Relaxed structures: KCuWN2

In KCuWN2, every W atom was replaced by Cr, Nb or Mo. Each began in the structure of KCuWN2, and the atoms and the lattice relaxed within its symmetry.

KCuCrN2 (P-4m2), held on the lattice of KCuWN2, spin-polarized, relaxed in PBEsol (VASP):
{"group": "P-4m2", "cell": {"a": 3.664, "c": 6.151}, "sites": [["Cr", "1c", 0.5, 0.5, 0.5], ["Cu", "1d", 0, 0, 0.5], ["K", "1a", 0, 0, 0], ["N", "2g", 0, 0.5, 0.6352]]}
